Relaxed structures: amorphous SiO2/HfO2 with an oxide layer of 50% Ac and 50% Sm

Each slab has the added oxide between SiO2 below and HfO2 above. Learned potentials melted, quenched and relaxed it. DFT then relaxed only its middle, for up to 12 steps.

A slab (Ac4Hf24O108Si24Sm4), relaxed in r2SCAN:
164
Lattice="10.5 0 0 0 10.5 0 0 0 30" pbc="T T F"
O 6.974 1.133 5.453
O 4.211 0.313 5.634
O 9.504 0.503 5.643
O 8.792 3.213 5.643
O 1.548 0.157 5.678
Si 8.408 1.641 6.042
O 10.424 8.464 6.171
Si 5.689 0.572 6.304
Si 2.854 0.858 6.35
O 9.564 5.928 6.291
Si 0.152 10.073 6.337
O 3.076 2.492 6.425
Si 8.686 4.574 6.588
O 7.142 5.053 6.57
O 6.045 9.573 6.798
Si 9.586 7.378 7.068
O 4.683 4.481 7.187
O 8.088 7.968 7.168
O 5.433 1.809 7.341
Si 4.251 2.934 7.486
Si 5.97 5.375 7.634
O 8.391 1.663 7.677
O 5.741 6.997 7.713
Si 6.633 8.383 7.711
O 2.651 0.529 7.96
O 0.504 2.255 8.015
O 0.215 10.229 7.972
O 9.149 4.119 8.082
Si 9.465 2.589 8.479
Si 1.196 0.878 8.594
O 10.138 7.206 8.602
O 1.825 8.471 8.888
O 3.826 2.789 9.026
O 6.43 4.784 9.07
O 6.766 9.087 9.153
Si 0.332 8.378 9.501
O 7.83 6.869 9.736
O 9.304 9.085 9.87
O 9.367 2.304 10.043
O 1.252 0.604 10.171
Si 7.88 8.423 10.177
Ac 3.459 9.387 10.248
Si 7.287 5.454 10.297
Si 3.817 2.982 10.668
O 8.548 4.606 10.761
O 2.389 3.742 10.991
O 0.848 8.686 11.083
O 4.773 7.844 11.224
O 3.661 1.433 11.378
Si 9.107 3.211 11.38
O 5.046 3.664 11.353
Si 0.658 10.262 11.545
O 6.513 5.873 11.675
O 7.285 8.495 11.706
O 9.801 0.324 12.017
Si 6.028 7.396 12.075
O 0.003 3.51 12.15
O 8 2.628 12.355
Si 1.577 3.79 12.404
O 1.98 10.408 12.5
Si 2.961 1.168 12.874
Sm 7.999 0.477 13.314
O 2.168 2.522 13.279
O 1.744 5.131 13.25
O 5.909 1.429 13.402
Sm 6.162 3.639 13.365
O 5.766 7.35 13.629
O 3.749 0.585 14.146
O 2.271 7.513 14.386
Si 1.417 6.183 14.515
O 10.27 6.448 14.501
O 9.307 1.571 14.775
Si 5.277 0.915 14.933
O 7.687 4.164 14.979
O 9.508 9.513 15.04
O 6.555 10.27 15.006
Si 5.863 6.926 15.205
O 5.478 5.379 15.426
O 5.477 2.489 15.538
Ac 9.936 3.858 15.708
O 7.38 7.373 15.681
Si 9.663 0.432 15.858
O 1.573 5.367 15.907
Hf 9.515 7.646 15.964
Ac 2.678 9.137 16.035
O 5.011 8.023 16.053
O 4.636 0.23 16.397
O 0.625 0.788 16.521
Hf 6.538 3.852 16.572
Hf 6.676 9.229 16.767
O 8.499 0.34 16.992
O 0.611 8.144 17.017
O 8.257 3.089 17.326
O 9.377 6.01 17.316
O 8.468 8.423 17.689
O 0.321 3.616 18.037
Sm 1.239 6.153 18.097
O 6.301 5.284 18.18
Hf 1.152 1.729 18.32
O 2.878 2.688 18.348
O 3.162 7.844 18.261
O 6.392 10.459 18.312
O 6.122 2.67 18.405
O 3.181 5.183 18.396
O 6.158 7.867 18.415
Sm 4.431 1.15 18.57
Hf 7.874 1.443 18.634
Hf 7.9 6.587 18.599
Hf 4.617 6.462 18.819
O 2.122 10.45 18.873
O 9.857 1.411 19.131
Ac 9.952 9.37 19.611
O 8.342 5.019 19.819
Hf 9.975 3.711 19.952
Hf 2.897 3.916 20.01
Hf 6.35 3.905 20.043
Hf 2.954 8.926 19.99
O 1.038 4.997 20.116
Hf 6.384 9.199 20.062
O 4.598 10.16 20.193
O 7.915 10.451 20.18
O 4.737 5.102 20.328
O 8.021 7.704 20.325
O 1.263 2.459 20.414
O 8 2.61 20.414
O 1.254 7.876 20.36
O 4.63 2.582 20.479
O 4.597 7.662 20.474
O 2.883 3.655 22.11
O 6.394 3.652 22.113
O 9.891 3.654 22.113
O 2.886 8.902 22.105
O 6.395 8.902 22.107
O 9.889 8.903 22.106
O 2.885 1.125 22.305
O 6.391 1.125 22.302
O 9.887 1.126 22.307
O 2.889 6.374 22.305
O 6.387 6.373 22.301
O 9.886 6.373 22.306
Hf 1.136 2.241 22.596
Hf 4.638 2.239 22.589
Hf 8.139 2.243 22.594
Hf 1.137 7.488 22.587
Hf 4.639 7.489 22.59
Hf 8.138 7.49 22.588
Hf 2.886 4.903 23.697
Hf 6.387 4.905 23.696
Hf 9.887 4.903 23.699
Hf 2.886 10.15 23.692
Hf 6.389 10.154 23.692
Hf 9.887 10.15 23.693
O 1.136 0.796 24.122
O 4.638 0.798 24.114
O 8.137 0.8 24.121
O 1.139 3.607 24.073
O 4.634 3.608 24.061
O 8.142 3.608 24.071
O 1.136 6.05 24.12
O 4.639 6.05 24.123
O 8.133 6.052 24.119
O 1.14 8.854 24.062
O 4.639 8.857 24.06
O 8.141 8.857 24.063

A slab (Ac4Hf24O108Si24Sm4), relaxed in r2SCAN:
164
Lattice="10.5 0 0 0 10.5 0 0 0 29" pbc="T T F"
O 3.003 5.303 5.024
O 2.218 7.992 5.057
O 0.328 6.162 5.257
O 0.389 10.054 5.294
O 3.007 0.001 5.587
O 3.948 2.685 5.577
Si 1.937 6.441 5.562
O 8.006 0.011 5.715
O 5.602 4.932 5.804
O 9.13 8.247 5.783
Si 1.809 9.397 5.819
Si 4.059 4.326 5.87
O 8.254 5.712 6.021
Si 9.542 6.713 6.135
Si 9.46 9.825 6.078
Si 3.913 1.186 6.296
O 5.473 0.71 6.452
Si 6.841 5.403 6.801
Si 6.946 0.243 6.958
O 2.064 6.485 7.187
O 3.537 4.511 7.35
O 1.465 8.93 7.382
O 6.519 6.773 7.624
O 9.767 10.467 7.568
O 3.166 1.264 7.742
O 10.076 6.903 7.661
O 6.835 9.361 7.828
O 7.665 1.368 7.909
O 7.048 4.171 7.856
Si 1.074 7.456 8.022
Si 9.141 1.09 8.584
Si 6.793 7.977 8.683
O 10.055 2.446 8.82
O 1.824 3.778 8.84
Si 3.141 4.743 8.895
Si 3.712 1.363 9.241
O 5.087 2.318 9.204
Si 5.965 3.76 9.181
O 4.692 4.754 9.461
O 8.117 7.535 9.464
O 1.238 7.889 9.558
O 5.491 8.085 9.63
Si 0.967 2.779 9.773
O 4.11 10.399 9.782
O 8.999 0.292 10.022
O 2.292 1.674 10.042
O 2.516 5.806 9.97
O 6.913 3.929 10.501
O 10.245 6.095 10.493
Si 1.298 6.665 10.601
Si 4.993 9.304 10.559
Si 8.927 7.013 10.746
O 6.303 10.064 11.104
O 0.682 3.205 11.277
Si 9.372 10.053 11.415
O 9.301 8.381 11.509
O 7.965 6.139 11.735
O 4.158 8.663 11.786
Si 7.377 4.574 11.92
O 0.389 10.237 11.859
O 1.589 6.939 12.139
O 8.545 3.647 12.532
O 3.288 3.363 12.63
O 8.304 10.415 12.613
Si 6.678 10.473 12.645
Ac 1.948 1.423 12.71
O 6.298 4.92 13.058
O 6.007 1.291 13.15
Sm 1.823 4.872 13.158
Si 4.404 8.787 13.404
O 6.045 9.155 13.516
O 10.101 1.653 13.662
Si 9.378 3.096 13.811
Ac 0.694 8.599 13.801
O 3.278 9.854 13.867
Sm 7.076 6.872 14.15
O 4.31 7.359 14.165
Ac 4.989 3.14 14.32
O 0.08 4.065 14.296
O 9.1 7.815 14.635
O 3.079 4.856 15.015
O 2.93 1.883 15.125
O 8.378 2.68 15.066
O 1.056 6.534 15.223
O 0.866 0.063 15.312
O 8.113 5.638 15.587
Hf 9.652 1.003 15.671
Hf 3.128 6.729 15.824
Hf 2.879 0.046 15.979
Hf 9.768 6.632 16.18
O 2.399 8.541 16.153
O 4.849 10.002 16.257
O 5.7 4.228 16.442
O 8.475 10.175 16.385
Ac 1.757 3.485 16.851
O 4.888 7.337 16.894
Sm 7.949 3.802 17.026
O 10.059 2.1 17.274
O 10.098 4.915 17.258
Si 5.076 8.898 17.384
O 3.091 5.659 17.649
O 2.644 1.055 17.736
O 7.029 1.613 17.927
Hf 5.2 5.315 17.978
O 9.98 7.443 18.034
O 7.058 6.002 18.133
O 6.533 8.887 18.114
Hf 8.028 10.354 18.322
O 4.031 9.177 18.612
O 10.014 10.381 18.771
O 0.828 3.633 19.232
O 5.398 3.813 19.197
O 8.671 3.61 19.3
Hf 10.046 5.165 19.269
Sm 2.955 7.288 19.413
Hf 2.988 0.264 19.506
Hf 10.139 1.961 19.474
Hf 6.964 7.372 19.605
Hf 6.429 2.278 19.715
Hf 10.277 8.504 19.734
O 1.703 9.13 19.744
O 5.057 6.564 19.918
O 8.274 8.92 19.853
O 4.875 1.021 20.098
O 8.256 1.16 20.133
O 0.998 6.434 20.081
O 1.368 1.185 20.212
O 8.562 6.32 20.209
O 3.121 2.394 21.793
O 6.618 2.395 21.789
O 10.119 2.396 21.79
O 3.121 7.642 21.776
O 6.625 7.645 21.775
O 10.128 7.642 21.774
O 3.125 5.112 21.976
O 6.623 5.115 21.968
O 10.123 5.114 21.974
O 3.123 10.367 21.98
O 6.622 10.369 21.984
O 10.124 10.368 21.978
Hf 1.373 0.983 22.272
Hf 4.872 0.984 22.276
Hf 8.373 0.984 22.273
Hf 1.375 6.229 22.256
Hf 4.873 6.231 22.255
Hf 8.373 6.233 22.254
Hf 3.123 3.647 23.374
Hf 10.121 3.648 23.372
Hf 6.622 3.651 23.369
Hf 3.122 8.891 23.364
Hf 6.623 8.893 23.366
Hf 10.125 8.891 23.362
O 1.369 2.349 23.747
O 4.874 2.352 23.75
O 8.371 2.354 23.745
O 1.373 7.593 23.732
O 4.876 7.599 23.727
O 8.376 7.6 23.727
O 1.373 4.792 23.79
O 4.874 4.796 23.79
O 8.37 4.798 23.788
O 1.373 10.036 23.794
O 4.87 10.039 23.799
O 8.376 10.04 23.794

A slab (Ac4Hf24O108Si24Sm4), relaxed in r2SCAN:
164
Lattice="10.5 0 0 0 10.5 0 0 0 29" pbc="T T F"
O 7.656 1.917 5.135
O 2.867 2.865 5.099
O 5.545 3.432 5.066
O 0.218 3.483 5.061
O 0.972 0.906 5.198
O 0.403 8.743 5.255
O 8.999 10.304 5.254
O 10.279 6.094 5.372
O 8.203 4.44 5.471
Si 1.363 2.436 5.588
Si 7.058 3.302 5.683
Si 9.795 4.607 5.822
O 2.228 7.192 5.784
Si 0.024 10.211 5.776
Si 4.264 2.882 5.946
Si 7.805 0.562 6
Si 0.621 7.326 5.995
O 6.435 10.212 5.995
O 4.045 9.175 6.245
O 4.459 1.349 6.474
Si 3.308 7.849 6.793
Si 5.028 10.358 6.778
O 4.31 6.599 7.083
O 1.403 2.57 7.21
O 4.238 3.925 7.203
O 6.815 3.069 7.254
O 10.083 4.404 7.433
O 0.079 10.281 7.413
O 8.265 0.832 7.545
O 2.075 5.135 7.615
O 0.199 7.421 7.579
Si 3.682 5.298 7.837
Si 1.043 3.939 8.009
O 2.537 8.238 8.182
O 5.268 10.115 8.357
Si 9.358 0.05 8.466
Si 6.696 3.465 8.789
O 6.116 5.02 8.809
Si 1.106 7.969 8.804
O 8.661 9.137 8.829
O 5.922 2.216 9.416
O 3.751 5.703 9.432
O 8.217 6.688 9.484
O 0.998 3.588 9.61
O 0.788 9.239 9.725
O 9.804 0.769 9.844
O 7.938 3.936 9.816
Si 5.116 9.42 9.829
Si 7.227 5.492 9.952
O 1.498 6.881 9.972
Si 8.009 8.23 10.001
O 6.436 8.553 10.082
O 3.937 8.354 10.178
Si 3.178 6.893 10.359
O 1.717 1.192 10.618
Si 0.556 0.049 10.675
O 5.038 0.188 10.849
Si 5.905 1.555 10.907
Si 1.506 2.784 10.96
O 2.843 3.55 11.434
O 6.701 5.691 11.426
O 8.669 8.467 11.433
O 7.363 1.382 11.537
O 5.322 2.769 11.816
O 3.055 6.697 11.926
O 0.247 9.947 12.121
O 0.44 2.801 12.22
Ac 0.253 7.215 12.282
Si 3.975 3.297 12.598
Ac 7.552 3.836 12.756
Sm 8.405 10.345 12.877
O 4.519 4.616 13.363
O 9.07 5.914 13.369
O 3.528 2.127 13.545
Si 0.176 2.263 13.793
Sm 4.322 6.742 13.782
O 9.069 2.023 13.86
O 1.76 7.113 14.232
O 6.604 9.956 14.153
O 0.894 0.902 14.329
O 9.149 9.146 14.736
O 0.66 3.401 14.878
Si 8.391 6.066 14.867
O 7.137 7.123 14.989
O 7.818 4.53 15.074
Ac 1.006 9.077 15.406
Sm 2.698 1.661 15.462
Hf 7.383 9.089 15.659
Sm 1.738 5.255 15.886
O 3.783 6.498 15.878
O 9.585 6.515 15.915
O 3.178 9.99 16.131
O 3.226 3.642 16.327
O 8.014 0.367 16.748
Ac 8.983 2.996 16.731
O 0.242 4.899 17.618
O 5.517 8.521 17.565
O 0.032 1.154 17.694
O 8.092 5.063 17.734
O 8.157 8.323 17.688
O 0.194 8.568 17.715
O 5.21 1.425 17.799
O 2.77 1.465 17.821
Hf 4.333 6.667 17.773
O 5.372 4.829 17.854
Hf 9.297 6.573 18.012
Hf 3.91 10.134 18.021
Hf 3.991 3.215 18.148
Hf 9.236 10.104 18.125
O 2.795 5.432 18.304
O 2.978 8.132 18.3
O 7.694 2.866 18.909
Hf 1.312 1.454 19.281
Hf 6.798 4.801 19.256
Hf 6.679 8.361 19.303
Hf 6.497 1.367 19.353
Hf 1.239 4.729 19.376
Hf 1.367 8.542 19.387
O 2.49 10.231 19.52
O 7.777 10.221 19.485
O 2.538 3.171 19.555
O 7.885 6.668 19.583
O 0.257 6.656 19.682
O 5.312 6.742 19.704
O 0.038 3.107 19.804
O 5.322 3.135 19.845
O 0.007 10.13 19.831
O 5.241 10.055 19.762
O 1.202 1.391 21.452
O 6.451 1.39 21.45
O 1.204 4.892 21.453
O 6.454 4.893 21.453
O 1.203 8.391 21.452
O 6.453 8.391 21.453
O 3.924 1.389 21.647
O 9.175 1.389 21.646
O 3.924 4.887 21.648
O 9.175 4.888 21.648
O 3.925 8.386 21.648
O 9.174 8.388 21.648
Hf 5.038 3.138 21.936
Hf 10.29 3.137 21.936
Hf 5.039 6.638 21.937
Hf 10.289 6.639 21.936
Hf 5.038 10.138 21.935
Hf 10.288 10.138 21.935
Hf 2.452 1.387 23.036
Hf 7.702 1.387 23.036
Hf 2.453 4.886 23.038
Hf 7.703 4.886 23.038
Hf 2.453 8.385 23.038
Hf 7.703 8.386 23.036
O 1.156 3.14 23.41
O 6.407 3.14 23.408
O 1.156 6.642 23.412
O 6.406 6.641 23.411
O 1.157 10.14 23.409
O 6.406 10.142 23.409
O 3.598 3.137 23.462
O 8.848 3.136 23.46
O 3.597 6.634 23.46
O 8.847 6.636 23.46
O 3.598 10.136 23.458
O 8.848 10.136 23.459

A slab (Ac4Hf24O108Si24Sm4), relaxed in r2SCAN:
164
Lattice="10.5 0 0 0 10.5 0 0 0 30" pbc="T T F"
O 1.528 5.65 5.498
O 10.086 7.745 5.597
O 4.692 8.739 5.638
O 2.846 0.21 5.746
O 2.357 2.89 5.699
O 7.409 8.107 5.685
O 0.362 1.265 5.773
O 3.949 4.829 6.123
O 2.122 8.178 6.117
Si 0.961 7.053 6.179
O 8.904 10.155 6.167
Si 1.901 1.433 6.261
Si 2.369 4.428 6.253
Si 8.849 8.543 6.318
Si 3.306 9.261 6.345
O 8.444 2.309 6.398
O 6.804 4.389 6.411
Si 5.981 8.136 6.449
Si 9.491 1.085 6.618
Si 5.364 5.053 6.892
O 5.612 6.641 6.932
Si 8.04 3.655 7.222
O 9.398 4.539 7.474
O 1.598 4.3 7.708
O 0.579 6.617 7.696
O 6.166 9.104 7.757
O 1.927 1.31 7.894
O 8.875 8.168 7.892
O 3.611 9.394 7.944
O 9.86 1.13 8.206
Si 0.256 5.11 8.212
O 5.057 4.369 8.323
O 7.438 3.297 8.699
Si 4.966 9.235 8.835
Si 0.757 1.27 9.01
Si 9.811 8.854 9.268
O 0.544 10.01 9.333
Si 6.134 3.888 9.477
O 5.276 0.039 9.751
O 0.168 5.081 9.796
O 4.659 7.946 9.787
O 2.251 6.704 10.163
O 10.41 7.641 10.163
O 8.564 9.334 10.19
O 0.805 2.188 10.303
O 5.474 2.678 10.312
O 3.238 1.453 10.536
O 6.361 5.036 10.622
Si 4.835 1.254 10.688
Si 0.719 6.345 10.703
Si 3.477 7.479 10.814
Si 1.964 1.884 11.424
O 8.104 6.919 11.387
Si 8.202 8.552 11.566
O 3.118 8.939 11.575
Si 7.408 5.534 11.854
O 4.099 6.611 12.015
O 6.785 9.077 12.034
O 8.347 4.295 12.144
O 1.465 0.546 12.206
O 0.667 5.875 12.207
O 5.136 1.142 12.274
O 2.144 3.111 12.406
O 9.319 8.949 12.689
Si 2.293 9.768 12.718
Ac 4.301 4.285 12.94
Sm 5.189 8.319 13.129
O 6.547 5.869 13.249
Ac 10.269 3.903 13.375
O 1.35 8.761 13.496
O 3.481 10.272 13.734
Si 4.795 0.835 13.856
Si 10.279 8.667 13.939
O 5.864 10.321 14.464
O 4.562 2.226 14.592
O 10.044 7.252 14.586
O 10.15 9.89 15.037
O 4.04 4.876 15.118
O 5.488 7.511 15.12
O 8.876 5.138 15.336
O 9.852 2.106 15.437
Hf 7.169 6.177 15.377
O 1.088 4.192 15.51
Si 9.724 0.601 16.033
O 2.073 6.928 16.04
Hf 0.209 5.99 16.052
Hf 4.005 6.528 16.319
O 7.717 7.732 16.543
Sm 6.103 9.454 16.513
Sm 4.588 3.267 16.832
O 6.053 5.463 16.778
O 8.399 0.216 16.896
Hf 0.696 2.955 17.058
O 0.415 0.741 17.198
O 4.177 8.37 17.23
O 10.292 7.428 17.319
O 5.277 1.023 17.391
Ac 1.743 8.99 17.448
O 2.532 2.728 17.751
O 10.458 4.739 17.81
O 3.829 5.398 18.004
Hf 8.656 7.816 18.306
O 6.232 3.886 18.78
O 6.816 9.404 18.908
Sm 9.073 0.757 19.039
O 10.003 9.23 19.018
O 10.437 2.603 19.174
Hf 5.402 5.694 19.152
O 3.355 10.267 19.245
Hf 5.377 0.555 19.282
O 7.122 6.842 19.345
O 1.763 7.778 19.728
O 7.174 1.475 19.833
Hf 10.107 4.634 19.837
O 9.67 6.679 19.805
O 4.749 7.425 20.244
O 4.716 2.152 20.252
Ac 2.35 2.294 20.322
Hf 6.546 3.217 20.596
Hf 3.236 8.789 20.56
Hf 6.589 8.338 20.668
Hf 10.483 8.289 20.734
O 8.388 4.234 20.861
O 1.264 4.503 20.869
O 5.167 4.77 20.95
O 8.496 9.145 21.032
O 5.142 9.809 21.031
O 1.399 9.877 21.072
O 3.197 1.072 22.605
O 6.699 1.074 22.605
O 10.196 1.073 22.603
O 3.198 6.322 22.6
O 6.697 6.324 22.602
O 10.199 6.321 22.603
O 3.2 3.795 22.8
O 6.7 3.797 22.798
O 10.202 3.796 22.799
O 3.2 9.045 22.801
O 6.7 9.047 22.799
O 10.204 9.047 22.801
Hf 1.451 4.91 23.087
Hf 4.95 4.911 23.086
Hf 8.451 4.91 23.085
Hf 1.453 10.16 23.09
Hf 4.95 10.161 23.09
Hf 8.452 10.16 23.088
Hf 3.2 2.325 24.189
Hf 6.701 2.325 24.188
Hf 10.2 2.324 24.188
Hf 3.2 7.573 24.187
Hf 6.699 7.574 24.187
Hf 10.201 7.574 24.187
O 1.448 1.032 24.56
O 4.95 1.032 24.56
O 8.45 1.028 24.56
O 1.451 3.473 24.617
O 4.951 3.472 24.614
O 8.45 3.47 24.61
O 1.452 6.282 24.557
O 4.948 6.281 24.557
O 8.449 6.278 24.557
O 1.451 8.722 24.619
O 4.95 8.722 24.615
O 8.451 8.719 24.611

A slab (Ac4Hf24O108Si24Sm4), relaxed in r2SCAN:
164
Lattice="10.5 0 0 0 10.5 0 0 0 30" pbc="T T F"
O 2.196 9.582 5.298
O 3.457 1.497 5.437
O 4.907 9.695 5.456
O 2.229 6.995 5.583
O 3.56 4.339 5.68
O 10.252 8.343 5.813
Si 3.481 10.419 5.868
Si 1.383 8.343 6.017
O 7.583 8.795 6.068
Si 2.72 5.62 6.347
Si 3.714 2.834 6.367
Si 6.082 9.27 6.533
O 10.402 2.577 6.578
O 9.355 0.16 6.653
O 1.267 4.969 6.667
Si 9.071 9.065 6.724
O 5.261 2.635 6.887
O 6.335 0.138 7.348
Si 0.986 3.529 7.341
Si 9.438 1.567 7.434
O 5.471 8.047 7.397
O 2.467 2.821 7.464
O 3.37 10.364 7.508
O 7.912 2.169 7.587
O 3.667 6.087 7.593
O 1.453 8.596 7.623
Si 6.341 1.71 7.703
O 9.073 8.654 8.313
Si 4.519 7.212 8.405
Si 2.511 9.425 8.526
O 0.241 3.894 8.715
O 10.253 1.353 8.828
O 9.43 6.233 9.053
O 3.45 8.221 9.116
O 5.878 1.556 9.299
Si 9.451 7.744 9.596
O 1.819 10.414 9.6
Si 10.309 5.053 9.784
O 5.186 6.957 9.843
Si 0.576 0.794 10.07
O 0.41 8.156 10.246
O 1.181 5.725 10.408
O 4.614 9.833 10.448
Si 5.788 0.492 10.557
O 8.247 7.831 10.651
O 7.162 10.124 10.739
O 9.269 4.345 10.764
Si 4.465 8.174 10.835
Si 1.37 7.161 11.256
O 2.987 7.674 11.415
O 0.35 1.185 11.528
Si 7.293 8.72 11.572
O 5.633 1.312 11.947
O 5.765 8.153 11.922
O 7.716 2.888 12.246
Si 8.507 4.348 12.229
O 7.526 5.541 12.547
O 0.668 7.073 12.643
Si 6.703 1.91 13.022
O 8.021 8.839 13.009
O 9.756 4.155 13.253
O 7.719 0.81 13.7
Ac 10.346 1.945 14.056
O 5.911 2.573 14.23
Si 8.202 9.851 14.304
Ac 6.371 6.717 14.408
Sm 10.473 6.013 14.471
O 9.676 10.114 14.866
O 2.147 5.326 15.07
O 8.429 6.164 15.324
O 4.032 7.409 15.306
O 7.251 9.182 15.412
O 4.056 0.167 15.518
O 1.674 1.539 15.455
O 1.293 7.649 15.635
Si 5.478 3.134 15.701
O 5.873 4.688 15.715
O 3.877 2.845 15.818
Si 2.638 6.73 15.756
Si 3.166 1.342 16.039
O 10.243 3.797 15.987
O 6.301 2.466 16.938
Ac 8.116 4.468 16.934
Sm 4.621 9.04 16.919
Ac 1.822 3.924 17.118
Sm 0.621 9.327 17.083
O 2.856 6.184 17.336
O 6.415 7.511 17.298
Hf 7.865 8.934 17.417
O 9.522 7.703 17.554
O 2.924 1.361 17.661
O 2.604 8.748 17.761
O 6.362 10.316 17.86
O 9.215 0.073 17.958
Hf 6.199 1.544 18.868
O 8.037 2.827 19.093
O 8.11 5.53 19.125
Hf 2.605 7.148 19.109
O 0.734 2.853 19.237
O 4.492 2.924 19.229
O 1.034 0.363 19.32
O 4.403 8.258 19.291
O 1.02 5.616 19.422
O 0.781 8.184 19.369
O 7.966 8.228 19.438
Hf 9.604 1.335 19.508
Sm 6.09 6.822 19.482
Hf 9.685 6.866 19.598
Hf 2.795 1.508 19.678
O 4.642 0.501 19.821
O 3.888 5.689 19.93
O 7.536 0.603 20.115
Hf 0.715 4.1 20.83
Hf 7.924 4.095 20.793
Hf 4.596 4.072 20.874
Hf 4.29 9.373 20.929
Hf 0.961 9.501 20.893
O 6.279 5.245 21.039
Hf 8.017 9.441 20.997
O 9.751 0.078 21.099
O 9.61 5.329 21.089
O 2.642 0.153 21.224
O 2.64 3.055 21.221
O 6.232 2.772 21.327
O 9.648 2.786 21.31
O 2.643 8.073 21.268
O 6.143 8.427 21.348
O 9.669 8.047 21.353
O 0.918 4.003 23.021
O 4.417 4.002 23.023
O 7.919 4.004 23.022
O 0.918 9.252 23.003
O 4.414 9.251 23.003
O 7.917 9.251 23.005
O 0.919 1.48 23.212
O 4.422 1.478 23.212
O 7.921 1.48 23.213
O 0.918 6.725 23.204
O 4.419 6.726 23.206
O 7.919 6.725 23.205
Hf 2.671 2.594 23.508
Hf 6.17 2.594 23.509
Hf 9.669 2.596 23.508
Hf 2.669 7.843 23.488
Hf 6.169 7.842 23.488
Hf 9.669 7.841 23.488
Hf 0.92 0.005 24.591
Hf 4.42 0.004 24.591
Hf 7.921 0.005 24.592
Hf 0.918 5.261 24.601
Hf 4.418 5.263 24.602
Hf 7.918 5.262 24.602
O 2.67 1.155 25.027
O 6.172 1.155 25.03
O 9.67 1.154 25.03
O 2.667 3.97 24.977
O 6.169 3.97 24.976
O 9.667 3.97 24.977
O 2.668 6.411 25.021
O 6.168 6.412 25.023
O 9.668 6.411 25.023
O 2.67 9.217 24.956
O 6.167 9.216 24.955
O 9.672 9.215 24.956

A slab (Ac4Hf24O108Si24Sm4), relaxed in r2SCAN:
164
Lattice="10.5 0 0 0 10.5 0 0 0 30" pbc="T T F"
O 2.8 1.732 5.458
O 3.78 4.45 5.551
O 2.109 9.531 5.691
O 5.702 6.305 5.806
O 2.849 6.98 5.883
Si 3.501 2.99 6.24
Si 4.111 5.93 6.202
O 8.087 7.658 6.277
Si 2.239 0.499 6.389
Si 1.842 8.138 6.532
O 0.204 7.961 6.589
O 4.866 2.257 6.73
O 8.111 5.045 6.679
Si 7.133 6.383 6.678
O 0.777 1.049 6.815
O 9.102 10.183 6.794
Si 9.228 8.556 7.046
O 8.94 2.442 7.103
Si 9.775 1.052 7.403
O 2.535 3.349 7.505
O 3.264 0.193 7.67
Si 8.142 3.76 7.704
O 4.159 5.885 7.826
O 6.579 3.515 7.982
O 2.259 8.384 8.101
Si 5.511 2.351 8.205
O 6.653 6.576 8.221
O 4.837 8.443 8.235
O 8.918 8.432 8.637
Si 3.508 9.333 8.564
Si 5.133 6.892 8.669
O 6.283 1.079 8.85
O 9.939 0.973 9.023
Si 2.794 3.078 9.074
O 8.663 4.085 9.215
O 4.367 2.756 9.274
Si 9.373 9.825 9.514
O 2.106 1.781 9.803
O 2.563 4.346 10.036
O 3.056 9.813 10.046
O 4.855 6.758 10.242
O 8.052 10.272 10.246
Si 6.713 0.621 10.354
O 0.19 4.881 10.49
O 10.401 9.168 10.554
Si 9.179 4.441 10.686
O 5.654 9.978 10.769
Si 2.49 0.618 10.852
Si 1.573 4.656 11.303
O 8.321 5.621 11.405
O 6.888 1.667 11.577
O 9.184 3.193 11.687
Si 4.95 7.167 11.794
O 1.237 0.368 11.856
O 3.736 0.79 11.953
Si 0.121 9.667 12.078
Si 4.813 10.038 12.135
O 1.763 5.912 12.225
O 6.535 7.286 12.232
O 4.178 8.547 12.223
O 1.604 3.295 12.267
O 4.332 6.04 12.732
O 9.207 10.25 12.681
Hf 8.678 1.705 12.793
Si 7.527 6.024 12.756
O 0.754 8.657 13.109
O 6.847 4.789 13.534
O 5.645 10.353 13.469
Ac 5.26 2.554 13.827
Si 1.402 2.814 13.821
O 8.433 6.855 13.85
O 10.488 1.945 13.969
Ac 0.565 6.42 14.166
Sm 7.301 8.867 14.241
Si 4.189 6.352 14.341
O 2.705 1.994 14.371
O 7.644 1.964 14.401
O 1.295 4.078 14.835
O 2.87 7.136 14.825
O 5.471 7.271 14.838
O 4.375 4.806 14.894
Ac 2.075 9.885 14.876
O 8.723 9.978 15.687
O 0.426 8.248 15.88
Sm 9.399 1.621 16.113
Ac 6.842 5.428 16.082
O 4.141 10.243 16.181
O 9.069 3.918 16.321
O 4.901 2.558 16.415
Sm 2.946 4.011 16.455
O 7.249 8.033 16.481
O 0.95 0.707 16.572
Hf 9.318 8.484 16.878
O 9.077 6.358 17.017
Sm 5.116 8.394 17.04
Si 9.858 4.958 17.246
O 0.966 5.337 17.169
O 4.473 6.132 17.196
Hf 4.427 1.084 17.62
O 2.711 2.074 18.206
O 6.041 10.427 18.236
O 10.071 9.545 18.445
Hf 1.1 0.643 18.547
O 9.883 1.786 18.463
O 2.927 9.963 18.587
O 6.273 4.832 18.713
O 9.912 4.425 18.8
O 2.947 4.516 18.792
Hf 4.53 5.894 19.118
Hf 1.156 5.692 19.256
O 4.921 7.844 19.294
O 4.988 2.022 19.729
O 2.632 6.927 19.747
O 10.226 7.008 19.655
O 7.727 1.938 20.039
Hf 6.485 0.297 20.099
Hf 9.733 2.922 20.144
Hf 2.935 3.003 20.157
Hf 6.473 3.566 20.231
Hf 3.245 8.809 20.159
O 1.196 1.907 20.267
Hf 9.93 8.766 20.306
O 1.236 4.383 20.746
O 1.226 9.591 20.652
O 8.139 9.717 20.677
O 8.257 4.31 20.802
O 4.625 4.465 20.767
O 4.749 9.992 20.82
O 2.96 3.194 22.393
O 6.46 3.193 22.395
O 9.959 3.195 22.396
O 2.96 8.443 22.393
O 6.459 8.444 22.394
O 9.958 8.445 22.392
O 2.96 0.47 22.589
O 6.46 0.471 22.591
O 9.959 0.471 22.59
O 2.96 5.721 22.591
O 6.461 5.72 22.59
O 9.961 5.722 22.587
Hf 1.209 4.609 22.878
Hf 4.71 4.608 22.878
Hf 8.21 4.608 22.878
Hf 1.209 9.858 22.875
Hf 4.71 9.858 22.878
Hf 8.208 9.859 22.878
Hf 2.96 1.944 23.976
Hf 6.46 1.945 23.979
Hf 9.96 1.944 23.979
Hf 2.96 7.194 23.978
Hf 6.461 7.193 23.977
Hf 9.96 7.193 23.976
O 1.208 8.489 24.349
O 1.209 0.797 24.401
O 4.71 0.798 24.402
O 8.21 0.799 24.403
O 1.213 3.239 24.35
O 4.706 3.239 24.351
O 8.206 3.24 24.352
O 1.209 6.048 24.403
O 4.71 6.048 24.402
O 8.212 6.048 24.403
O 4.709 8.488 24.351
O 8.208 8.488 24.351
